Relaxed structures: Zn0.3125Cd0.6875Se/Hg0.4375Cd0.3125Mg0.25Se on Zn0.25Cd0.75Se(001)

Each layer is strained to the substrate's lattice, and an alloy is one quasirandom cell.

Bulk Hg0.4375Cd0.3125Mg0.25Se, strained in its (001) plane (5 Cd, 7 Hg, 4 Mg and 16 Se atoms), relaxed in r2SCAN+rVV10:
32
Lattice="8.4825 0 0 0 8.4825 0 0 0 12.4468" pbc="T T T"
Cd 4.256 8.449 0.75
Cd 4.253 4.284 0.757
Cd 8.47 4.262 0.772
Hg 8.476 8.437 0.759
Se 2.124 4.263 2.311
Se 2.142 8.457 2.332
Se 6.358 4.329 2.35
Se 6.345 8.412 2.368
Hg 2.139 2.124 3.893
Hg 6.344 2.133 3.861
Cd 2.147 6.352 3.922
Mg 6.362 6.362 3.917
Se 4.303 6.267 5.44
Se 8.447 6.361 5.391
Se 8.476 2.129 5.464
Se 4.248 2.159 5.521
Mg 4.231 4.245 7.02
Hg 8.469 4.264 7.048
Hg 4.25 8.431 6.994
Hg 8.478 8.465 7.019
Se 2.183 4.301 8.562
Se 6.282 4.331 8.563
Se 2.126 8.442 8.609
Se 6.361 8.425 8.621
Cd 2.121 2.143 10.089
Hg 6.344 2.153 10.088
Mg 2.122 6.361 10.095
Mg 6.361 6.361 10.14
Se 0.009 6.327 11.557
Se 4.233 6.365 11.568
Se 0.003 2.129 11.67
Se 4.221 2.128 11.696

A superlattice of the two layers (24 Cd, 10 Hg, 5 Mg, 48 Se and 9 Zn atoms), relaxed in r2SCAN:
96
Lattice="8.4825 0 0 0 8.4825 0 0 0 36.4437" pbc="T T T"
Cd 4.282 4.246 0.639
Zn 4.276 0.018 0.655
Zn 8.44 0.015 0.667
Zn 8.434 4.236 0.665
Se 2.121 8.481 1.906
Se 2.012 4.254 1.989
Se 6.356 0.101 2.056
Se 6.463 4.147 2.143
Cd 2.111 2.101 3.506
Zn 6.381 2.101 3.527
Cd 2.102 6.394 3.521
Cd 6.375 6.391 3.577
Se 4.345 2.123 4.945
Se 8.384 2.109 4.971
Se 0.025 6.36 5.134
Se 4.212 6.359 5.104
Cd 0.017 0.05 6.615
Cd 4.218 0.055 6.606
Cd 0.017 4.178 6.626
Cd 4.222 4.186 6.617
Se 6.364 0.003 8.137
Se 2.111 0.118 8.225
Se 6.359 4.24 8.169
Se 2.121 4.117 8.256
Zn 2.1 2.1 9.691
Cd 6.393 2.105 9.714
Cd 2.094 6.373 9.696
Cd 6.395 6.379 9.709
Se 4.132 2.016 11.093
Se 0.118 2.121 11.186
Se 4.25 6.475 11.237
Se 8.479 6.358 11.331
Zn 0.016 0.046 12.575
Zn 4.237 0.054 12.572
Zn 0.018 4.191 12.582
Cd 4.251 4.197 12.586
Se 2.126 0.02 13.881
Se 6.37 0.139 13.9
Se 6.488 4.11 14.01
Se 2.016 4.229 13.989
Zn 6.398 2.091 15.435
Cd 6.395 6.4 15.373
Cd 2.107 2.088 15.524
Cd 2.106 6.401 15.472
Se 4.39 2.116 16.884
Se 8.351 2.089 16.943
Se 4.278 6.37 16.963
Se 8.462 6.357 17.017
Cd 4.3 0.025 18.512
Cd 4.297 4.219 18.501
Cd 8.441 4.199 18.543
Hg 8.445 0.001 18.611
Se 2.14 4.223 20.037
Se 2.172 0.01 20.093
Se 6.355 4.313 20.161
Se 6.323 8.43 20.215
Cd 2.153 6.341 21.639
Hg 2.149 2.135 21.7
Hg 6.343 2.147 21.71
Mg 6.353 6.354 21.714
Se 4.283 6.262 23.219
Se 8.466 6.361 23.155
Se 0.012 2.128 23.283
Se 4.237 2.158 23.351
Hg 0.001 4.284 24.847
Mg 4.23 4.257 24.816
Hg 0.005 8.445 24.824
Hg 4.241 8.409 24.806
Se 2.195 4.306 26.369
Se 6.281 4.329 26.353
Se 2.125 8.422 26.438
Se 6.361 8.416 26.43
Cd 2.13 2.144 27.895
Hg 6.332 2.155 27.897
Mg 2.134 6.339 27.927
Mg 6.346 6.344 27.94
Se 0.001 6.297 29.342
Se 4.237 6.352 29.398
Se 4.216 2.139 29.531
Se 0.004 2.156 29.471
Hg 0 8.429 30.948
Cd 4.241 8.447 31.023
Cd 4.237 4.288 31.067
Cd 8.477 4.271 31.057
Se 2.108 4.295 32.641
Se 6.364 4.337 32.647
Se 2.102 8.434 32.579
Se 6.376 8.393 32.583
Hg 2.07 2.098 34.147
Hg 6.395 2.099 34.091
Mg 6.39 6.392 34.18
Cd 2.075 6.392 34.27
Se 4.25 2.012 35.677
Se 4.318 6.49 35.676
Se 8.456 2.123 35.792
Se 8.388 6.369 35.799
